Relaxed structures from a DFT study of an O vacancy near the interface of amorphous HfO2 on amorphous SiO2

They can include metastable forms and reference structures, such as a clean host or a free molecule. Learned potentials proposed many of the starting structures, and made any amorphous part.

A reaction's end (HHf40O149Si35, charge +1), relaxed in r2SCAN:
225
Lattice="11 0 0 0 11 0 0 0 24.3671" pbc="T T T"
O 7.015 3.681 0.061
Hf 8.017 7.366 0.111
Si 7.983 2.371 0.163
Hf 3.268 10.751 0.233
O 0.762 8.67 0.499
O 1.16 3.275 0.557
O 7.026 1.251 0.926
Hf 4.316 7.597 0.897
O 9.298 2.809 1.056
Hf 10.586 4.645 1.13
O 6.23 8.027 1.222
O 1.561 0.254 1.285
Hf 10.778 10.299 1.272
O 8.699 5.82 1.426
O 9.027 8.704 1.402
Hf 7.265 10.093 1.487
O 3.951 0.881 1.863
O 3.393 9.269 1.882
O 9.052 0.15 1.974
Hf 2.206 2.115 2.051
O 0.624 5.906 2.293
O 4.18 3.365 2.473
O 3.421 6.707 2.476
Hf 5.653 1.947 2.652
O 7.372 3.011 2.945
O 5.816 10.795 2.911
O 0.204 1.581 2.972
O 0.201 9.12 2.973
Hf 9.251 1.909 3.081
Hf 7.867 4.973 3.119
O 9.802 4.157 3.212
Hf 1.636 7.641 3.228
O 7.559 9.181 3.321
O 1.639 3.57 3.399
Hf 9.338 8.294 3.43
Hf 3.701 10.467 3.498
Hf 3.955 5.048 3.626
O 5.938 5.501 3.559
O 2.55 1.036 3.916
Hf 0.373 5.012 4.327
O 8.303 6.662 4.262
O 8.191 0.62 4.356
O 10.901 7.111 4.442
O 2.736 8.782 4.493
O 5.401 1.693 4.609
O 2.183 6.007 4.613
Hf 6.662 10.161 4.843
Hf 1.115 2.028 4.954
O 9.973 2.381 5.19
O 4.668 10.213 5.223
O 3.901 3.896 5.313
O 9.287 9.076 5.345
O 7.569 4.423 5.385
O 6.152 8.227 5.435
O 0.276 0.212 5.623
O 4.49 6.317 5.558
Hf 6.544 6.265 5.579
O 1.27 3.89 5.829
O 10.151 5.291 6.03
Hf 9.202 0.396 6.079
Hf 4.138 8.39 6.13
Hf 4.486 2.205 6.298
Hf 9.83 7.305 6.26
Hf 8.981 3.666 6.521
O 2.461 1.632 6.57
Hf 2.779 5.173 6.568
O 7.306 10.684 6.701
O 8.011 6.753 7.029
O 0.484 8.079 7.117
Hf 0.865 10.114 7.135
O 8.388 1.862 7.18
O 2.8 9.693 7.325
O 4.883 0.59 7.549
O 3.224 7.01 7.502
O 5.948 2.911 7.572
O 9.871 10.373 7.752
O 3.45 3.696 7.93
O 5.088 8.768 7.916
O 1.268 5.543 7.98
O 0.105 3.016 8.139
O 5.814 5.735 8.13
Hf 6.779 0.994 8.247
Hf 1.9 2.206 8.445
O 8.826 4.259 8.476
O 1.028 0.393 8.662
Hf 1.663 7.449 8.752
Hf 4.033 10.336 8.933
Hf 7.796 6.056 8.954
O 9.813 6.571 9.149
Hf 5.155 4.017 9.192
Hf 10.857 4.668 9.192
Hf 4.866 7.341 9.325
O 3.405 1.369 9.546
O 0.427 8.951 9.628
O 6.085 10.479 9.603
O 8.454 1.115 9.652
O 3.166 8.485 9.669
Hf 10.172 10.806 9.721
O 6.915 7.632 9.756
O 3.803 5.714 9.993
O 5.979 2.252 10.055
O 6.906 4.633 10.201
O 1.056 6.264 10.435
Hf 8.053 2.928 10.542
O 9.082 9.303 10.663
O 9.924 3.755 10.873
Hf 10.382 7.669 10.859
O 10.94 1.02 11.028
Hf 7.06 9.356 10.973
O 5.105 8.316 11.27
O 3.892 10.575 11.264
Hf 4.191 1.608 11.429
O 4.161 3.758 11.415
Hf 2.493 5.256 11.553
O 8.867 6.62 11.735
Hf 0.342 2.699 11.889
H 4.824 4.049 12.066
Si 4.165 9.276 12.196
O 7.346 10.866 12.178
O 2.399 1.889 12.354
O 7.898 2.432 12.4
O 0.388 7.618 12.542
O 5.477 1.569 12.898
O 7.222 8.175 12.923
Si 7.049 1.192 13.038
O 1.044 4.427 13.044
O 2.866 8.706 12.962
O 3.478 5.98 13.111
Si 8.333 6.981 13.199
O 5.186 9.709 13.412
O 0.34 1.986 13.773
Si 1.845 1.442 13.854
O 7.664 5.756 14.001
O 1.921 10.867 13.974
Si 0.029 7.524 14.107
Si 6.186 8.669 14.137
O 9.416 7.692 14.175
Si 2.231 9.35 14.329
O 9.671 4.191 14.374
Si 0.267 4.57 14.527
Si 4.344 6.07 14.469
O 5.407 7.312 14.483
O 7.487 0.944 14.571
O 5.061 4.609 14.625
O 0.438 6.148 14.818
O 0.86 8.687 14.837
O 2.822 2.132 14.912
Si 8.363 4.806 15.13
O 7.112 9.395 15.238
O 3.307 9.255 15.52
O 7.236 3.794 15.727
Si 7.728 10.852 15.72
O 0.744 3.859 15.894
O 3.543 6.304 15.866
Si 5.625 3.864 15.972
O 5.007 2.387 16.228
O 9.284 10.883 16.192
Si 3.459 1.949 16.387
O 8.899 5.698 16.367
O 0.393 1.376 16.845
O 3.198 0.461 16.918
Si 3.41 9.879 17.003
O 6.914 0.24 17.052
Si 0.975 2.884 17.162
O 5.084 4.715 17.257
Si 4.317 6.156 17.295
Si 10.079 0.597 17.422
O 2.581 2.87 17.389
O 5.545 7.188 17.491
O 4.882 9.685 17.555
Si 8.982 5.728 17.976
O 2.436 9.071 18
Si 6.218 10.3 18.145
O 9.218 1.729 18.224
O 10.335 6.466 18.446
O 0.261 3.357 18.54
O 3.25 6.509 18.456
O 8.812 4.246 18.569
O 7.795 6.53 18.643
O 7.096 9.005 18.561
O 10.415 10.493 18.56
Si 6.55 7.489 18.721
Si 9.743 3.037 19.035
Si 2.653 7.893 19.099
O 5.949 0.184 19.454
Si 10.713 7.18 19.845
O 1.254 7.573 19.761
Si 9.896 10.147 20.062
O 5.884 7.174 20.159
O 9.882 8.537 20.182
O 3.635 8.443 20.282
O 8.421 10.726 20.384
Si 7.004 0.457 20.635
O 9.637 2.867 20.654
O 7.183 2.047 20.756
O 10.471 6.13 21.067
O 10.906 10.856 21.127
Si 4.692 7.579 21.162
Si 8.315 2.83 21.596
O 3.89 6.291 21.727
O 7.754 4.297 21.97
O 6.322 10.928 21.992
O 5.378 8.47 22.35
Si 0.405 0.314 22.584
O 0.958 1.857 22.578
Si 10.645 6.575 22.619
O 1.016 7.503 22.562
O 5.163 4.22 22.668
O 2.557 4.109 22.778
Si 3.84 5.138 22.881
O 1.714 10.278 22.937
O 8.512 2.038 23.02
Si 6.111 9.743 23.032
Si 6.658 4.617 23.13
O 9.399 7.447 23.11
Si 1.923 2.8 23.501
Si 1.58 8.662 23.497
O 6.759 6.149 23.552
O 10.771 5.349 23.681
O 3.164 8.61 23.85
O 7.491 9.368 23.805
O 10.403 10.995 23.785
O 3.039 1.795 24.126
O 3.905 5.908 24.297
O 5.233 10.303 24.293

A reaction's end (HHf40O149Si35, charge +1), relaxed in HSE06:
225
Lattice="11 0 0 0 11 0 0 0 24.3671" pbc="T T T"
O 7.037 3.623 0.138
Hf 8.011 7.35 0.136
Si 8.04 2.331 0.209
Hf 3.251 10.722 0.298
O 0.815 8.597 0.5
O 1.152 3.278 0.568
O 7.098 1.176 0.934
Hf 4.32 7.569 0.939
O 9.344 2.784 1.096
Hf 10.591 4.663 1.125
Hf 10.8 10.188 1.243
O 8.709 5.738 1.345
O 6.235 8.049 1.264
O 1.511 0.242 1.384
O 9.028 8.662 1.451
Hf 7.329 10.058 1.536
O 3.937 0.837 1.915
O 3.421 9.259 1.893
O 9.177 0.145 2.03
Hf 2.252 2.166 2.097
O 0.536 5.964 2.33
O 4.262 3.276 2.408
O 3.376 6.686 2.49
Hf 5.697 1.874 2.64
O 7.43 2.902 2.95
O 5.833 10.751 2.896
Hf 7.821 4.896 3.019
O 0.208 9.061 3.003
O 0.328 1.82 3.138
Hf 9.307 1.892 3.139
O 1.932 3.88 3.202
O 9.799 4.144 3.228
Hf 1.634 7.601 3.295
O 5.891 5.428 3.447
O 7.635 9.228 3.392
Hf 3.808 4.918 3.541
Hf 9.365 8.265 3.534
Hf 3.666 10.459 3.534
O 2.591 1.101 4
O 8.226 6.625 4.067
Hf 0.373 4.977 4.316
O 8.261 0.578 4.41
O 2.749 8.785 4.498
O 5.458 1.644 4.607
O 10.871 7.046 4.553
O 2.156 6.024 4.671
Hf 6.648 10.204 4.855
Hf 1.085 1.881 5.118
O 4.651 10.235 5.232
O 9.962 2.316 5.258
O 3.937 3.915 5.312
O 7.541 4.407 5.271
Hf 6.519 6.301 5.347
O 6.125 8.264 5.381
O 9.332 8.953 5.483
O 4.501 6.345 5.587
O 1.302 3.814 5.722
O 0.316 0.13 5.868
O 10.149 5.197 6.089
Hf 9.228 0.318 6.169
Hf 4.134 8.413 6.162
Hf 4.492 2.194 6.261
Hf 9.894 7.214 6.429
Hf 8.884 3.638 6.462
Hf 2.807 5.204 6.557
O 2.492 1.642 6.678
O 7.33 10.624 6.717
O 7.916 6.614 6.932
O 8.365 1.83 7.169
O 0.564 7.982 7.209
O 2.813 9.797 7.328
Hf 0.84 9.984 7.448
O 4.928 0.601 7.515
O 5.958 2.904 7.513
O 3.224 7.028 7.528
O 3.446 3.732 7.931
O 5.097 8.781 7.932
O 9.834 10.402 7.922
O 1.287 5.487 7.988
Hf 6.789 0.964 8.222
O 0.099 2.962 8.152
O 5.651 5.759 8.323
Hf 1.915 2.228 8.508
O 8.745 4.179 8.49
O 1.017 0.419 8.906
Hf 7.691 6.048 8.877
Hf 4.042 10.402 8.942
O 9.726 6.566 8.977
Hf 1.791 7.294 8.958
Hf 5.145 3.925 9.15
Hf 10.811 4.654 9.146
Hf 4.847 7.419 9.367
O 3.471 1.393 9.536
O 8.488 1.166 9.621
O 0.492 8.861 9.579
O 6.126 10.487 9.589
O 3.189 8.651 9.664
O 6.942 7.646 9.754
Hf 10.148 10.964 9.871
O 6.094 2.245 9.99
H 1.478 3.7 10.082
O 3.368 6.126 10.076
O 6.889 4.65 10.198
Hf 8.068 3.023 10.358
O 0.832 6.102 10.493
O 9.105 9.342 10.639
O 9.894 3.836 10.847
Hf 10.331 7.659 10.773
O 3.982 3.755 10.887
Hf 7.079 9.372 10.952
O 10.68 1.187 11.318
O 5.141 8.398 11.279
O 3.962 10.691 11.297
Hf 4.248 1.763 11.437
Hf 2.5 5.029 11.508
O 8.888 6.643 11.788
O 7.423 10.91 12.125
Si 4.2 9.373 12.194
O 2.563 2.081 12.414
O 8.232 2.393 12.372
O 0.327 7.869 12.44
Hf 10.34 2.667 12.515
O 5.685 1.788 12.804
O 7.231 8.206 12.941
Si 7.172 1.229 12.981
O 0.824 4.244 12.994
O 2.95 8.712 12.974
O 3.388 5.85 13.07
Si 8.367 7.05 13.237
O 5.227 9.787 13.417
Si 1.931 1.518 13.797
O 0.363 1.806 13.942
O 2.151 10.939 13.855
Si 0.045 7.672 14
O 7.738 5.826 14.084
Si 6.166 8.689 14.129
O 9.441 7.801 14.189
O 9.648 4.106 14.302
Si 2.309 9.427 14.302
Si 4.297 6.058 14.39
O 5.342 7.329 14.383
O 7.591 0.95 14.516
Si 0.257 4.645 14.491
O 5.066 4.642 14.618
O 0.433 6.225 14.602
O 0.909 8.783 14.77
O 2.785 2.229 14.954
Si 8.37 4.78 15.146
O 7.097 9.412 15.239
O 3.308 9.333 15.559
O 7.207 3.823 15.738
Si 7.73 10.87 15.704
O 3.474 6.317 15.773
O 0.703 3.992 15.883
Si 5.585 3.925 15.981
O 9.266 10.932 16.235
O 4.941 2.472 16.304
Si 3.384 2.032 16.429
O 9.118 5.499 16.367
O 3.07 0.546 16.944
O 0.316 1.512 16.86
O 6.882 0.299 16.996
Si 3.353 9.972 17.039
Si 0.907 3.009 17.162
O 5.079 4.845 17.228
Si 4.21 6.225 17.222
O 2.505 2.975 17.415
Si 10.039 0.697 17.45
O 5.318 7.374 17.462
O 4.813 9.879 17.625
Si 8.938 5.749 17.956
O 2.416 9.107 18.022
Si 6.2 10.411 18.142
O 9.165 1.831 18.241
O 7.632 6.594 18.195
O 3.106 6.494 18.368
O 0.161 3.513 18.51
O 10.213 6.562 18.483
O 7.021 9.071 18.537
Si 6.452 7.557 18.599
O 10.425 10.607 18.581
O 8.707 4.357 18.723
Si 9.68 3.132 19.072
Si 2.616 7.886 19.076
O 6.016 0.319 19.441
O 1.214 7.604 19.748
Si 10.671 7.241 19.867
O 5.926 7.14 20.073
Si 9.925 10.218 20.075
O 3.65 8.345 20.247
O 9.869 8.612 20.187
O 8.463 10.813 20.39
Si 7.039 0.512 20.658
O 9.644 2.91 20.685
O 7.194 2.096 20.846
O 10.431 6.182 21.074
Si 4.746 7.521 21.118
O 10.964 10.871 21.136
Si 8.349 2.859 21.662
O 3.989 6.223 21.72
O 6.36 10.895 21.967
O 7.794 4.313 22.077
O 5.428 8.442 22.282
O 1.017 7.512 22.537
Si 0.445 0.29 22.607
O 0.996 1.828 22.613
Si 10.646 6.587 22.631
O 5.193 4.161 22.745
O 2.597 4.071 22.8
Si 3.878 5.101 22.904
Si 6.104 9.727 23.013
O 1.746 10.251 22.974
O 8.574 2.042 23.063
O 9.4 7.443 23.146
Si 6.671 4.58 23.223
Si 1.935 2.787 23.545
Si 1.625 8.622 23.496
O 6.727 6.111 23.649
O 10.81 5.358 23.673
O 7.462 9.353 23.837
O 10.425 10.932 23.776
O 3.196 8.559 23.864
O 3.02 1.787 24.225
O 5.167 10.318 24.199
O 3.91 5.892 24.307

A reaction's end (HHf40O149Si35, charge +1), relaxed in HSE06:
225
Lattice="11 0 0 0 11 0 0 0 24.3671" pbc="T T T"
O 7.042 3.659 0.117
Hf 8.007 7.374 0.13
Si 8.032 2.366 0.217
Hf 3.256 10.766 0.312
O 0.821 8.637 0.502
O 1.156 3.309 0.566
Hf 4.317 7.598 0.934
O 7.096 1.22 0.959
O 9.336 2.817 1.105
Hf 10.589 4.683 1.128
O 6.231 8.062 1.237
Hf 10.802 10.241 1.227
O 1.512 0.294 1.367
O 8.695 5.813 1.42
O 9.03 8.72 1.409
Hf 7.308 10.098 1.512
O 3.947 0.879 1.93
O 3.402 9.294 1.907
O 9.172 0.174 2.029
Hf 2.262 2.209 2.11
O 0.563 5.986 2.292
O 4.293 3.325 2.438
O 3.4 6.716 2.494
Hf 5.704 1.918 2.715
O 5.828 10.777 2.923
O 7.436 2.965 2.991
O 0.203 9.116 2.977
O 0.325 1.869 3.132
Hf 9.298 1.922 3.137
Hf 7.858 4.958 3.12
O 1.96 3.925 3.195
O 9.82 4.17 3.227
Hf 1.639 7.656 3.261
O 7.585 9.19 3.331
Hf 9.354 8.299 3.462
Hf 3.679 10.496 3.544
Hf 3.837 4.968 3.576
O 5.935 5.453 3.553
O 2.567 1.11 3.998
O 8.288 6.658 4.223
Hf 0.398 5.018 4.283
O 8.208 0.591 4.379
O 10.888 7.107 4.464
O 2.739 8.813 4.501
O 5.387 1.679 4.655
O 2.153 6.069 4.668
Hf 6.655 10.145 4.847
Hf 1.076 1.897 5.124
O 4.666 10.208 5.239
O 9.947 2.299 5.255
O 3.921 3.924 5.328
O 7.598 4.419 5.388
O 6.132 8.218 5.421
O 9.286 9.048 5.386
Hf 6.509 6.247 5.503
O 4.469 6.343 5.559
O 1.286 3.838 5.697
O 0.272 0.145 5.837
O 10.17 5.254 6.025
Hf 9.178 0.347 6.13
Hf 4.126 8.389 6.133
Hf 4.441 2.224 6.344
Hf 9.845 7.258 6.276
Hf 8.995 3.642 6.541
Hf 2.774 5.199 6.545
O 2.443 1.658 6.699
O 7.285 10.646 6.709
O 7.996 6.702 6.988
O 8.317 1.848 7.156
O 0.461 8.047 7.161
O 2.726 9.708 7.413
Hf 0.765 10.065 7.44
O 4.875 0.57 7.542
O 3.229 7.014 7.508
O 5.89 2.896 7.628
O 3.422 3.721 7.922
O 5.073 8.78 7.916
O 9.76 10.431 7.905
O 1.257 5.548 7.957
O 0.049 3.045 8.078
Hf 6.745 0.968 8.211
O 5.759 5.768 8.154
O 8.699 4.173 8.534
Hf 1.867 2.28 8.579
Hf 1.704 7.41 8.785
O 0.898 0.499 8.884
Hf 7.761 6.057 8.896
Hf 4.013 10.331 8.948
Hf 5.048 4.054 9.229
Hf 10.899 4.655 9.226
O 9.762 6.541 9.164
Hf 4.886 7.363 9.325
O 3.381 1.287 9.549
O 0.465 8.966 9.546
O 8.438 1.218 9.635
O 6.104 10.492 9.619
O 6.949 7.647 9.744
O 3.195 8.49 9.706
Hf 10.078 10.991 9.85
O 3.757 5.773 9.972
O 5.99 2.261 10.075
O 6.81 4.706 10.219
Hf 8.006 3.083 10.352
O 1.034 6.27 10.46
O 9.101 9.345 10.642
Hf 10.395 7.713 10.816
O 9.789 3.887 10.886
O 3.891 3.568 11.013
Hf 7.071 9.342 10.962
O 10.768 1.173 11.304
Hf 4.401 1.662 11.342
O 5.153 8.332 11.278
O 3.939 10.603 11.282
Hf 2.509 5.014 11.388
H 1.702 1.338 11.687
O 8.975 6.676 11.848
O 7.441 10.894 12.114
Si 4.205 9.298 12.191
O 2.369 1.655 12.331
O 8.219 2.376 12.361
Hf 10.33 2.681 12.466
O 0.341 7.938 12.519
O 5.683 1.717 12.846
Si 7.195 1.199 12.989
O 0.839 4.129 13.017
O 3.339 5.831 13.032
O 7.263 8.2 12.955
O 2.966 8.674 13.012
Si 8.411 7.066 13.282
O 5.243 9.757 13.388
Si 1.782 1.337 13.884
O 0.248 1.718 13.954
O 7.764 5.83 14.097
Si 0.06 7.622 14.06
Si 6.162 8.653 14.12
O 1.989 10.787 14.071
O 9.631 4.05 14.293
Si 4.267 6.031 14.33
O 5.33 7.294 14.326
O 9.462 7.809 14.27
Si 2.353 9.28 14.398
O 7.621 0.906 14.517
Si 0.244 4.559 14.486
O 5.055 4.624 14.557
O 0.392 6.134 14.567
O 2.778 2.165 14.822
O 1.013 8.574 14.929
Si 8.373 4.753 15.139
O 7.069 9.373 15.251
O 3.437 9.244 15.59
O 7.193 3.802 15.704
O 3.467 6.297 15.73
Si 7.701 10.831 15.712
O 0.676 3.919 15.885
Si 5.573 3.917 15.922
O 4.925 2.458 16.201
Si 3.385 1.99 16.321
O 9.219 10.88 16.287
O 9.118 5.449 16.377
O 3.102 0.497 16.824
O 0.308 1.446 16.861
O 6.79 0.278 16.956
Si 3.373 9.934 17.053
Si 0.902 2.942 17.157
O 5.067 4.827 17.175
Si 4.218 6.222 17.171
O 2.51 2.906 17.33
O 5.342 7.364 17.396
Si 10.024 0.651 17.472
O 4.757 9.867 17.803
Si 8.932 5.717 17.962
O 2.366 9.095 17.989
O 7.614 6.544 18.204
Si 6.197 10.399 18.159
O 9.172 1.798 18.267
O 3.131 6.506 18.33
O 0.192 3.451 18.519
O 10.192 6.552 18.489
O 7.048 9.058 18.482
Si 6.453 7.551 18.56
O 10.422 10.57 18.601
O 8.736 4.325 18.737
Si 2.604 7.879 19.048
Si 9.705 3.099 19.09
O 6.081 0.323 19.448
O 1.217 7.553 19.726
Si 10.672 7.221 19.872
O 5.9 7.177 20.035
Si 9.944 10.201 20.105
O 3.619 8.361 20.226
O 9.893 8.598 20.22
O 8.485 10.787 20.451
Si 7.072 0.52 20.683
O 9.683 2.898 20.704
O 7.235 2.104 20.842
O 10.439 6.173 21.088
Si 4.731 7.555 21.092
O 0.001 10.883 21.129
Si 8.378 2.869 21.672
O 3.988 6.255 21.707
O 6.348 10.943 21.987
O 7.817 4.327 22.059
O 5.415 8.487 22.249
O 1.017 7.54 22.542
Si 0.467 0.322 22.601
O 1.019 1.859 22.608
Si 10.645 6.614 22.636
O 5.206 4.195 22.714
O 2.607 4.106 22.802
Si 3.893 5.133 22.892
Si 6.095 9.752 23.01
O 1.762 10.283 22.978
O 8.581 2.06 23.078
O 9.402 7.476 23.142
Si 6.687 4.605 23.195
Si 1.949 2.82 23.548
Si 1.63 8.654 23.497
O 6.754 6.139 23.607
O 10.789 5.385 23.682
O 7.457 9.375 23.82
O 10.431 10.969 23.755
O 3.2 8.589 23.866
O 3.04 1.827 24.229
O 5.179 10.329 24.224
O 3.936 5.923 24.295
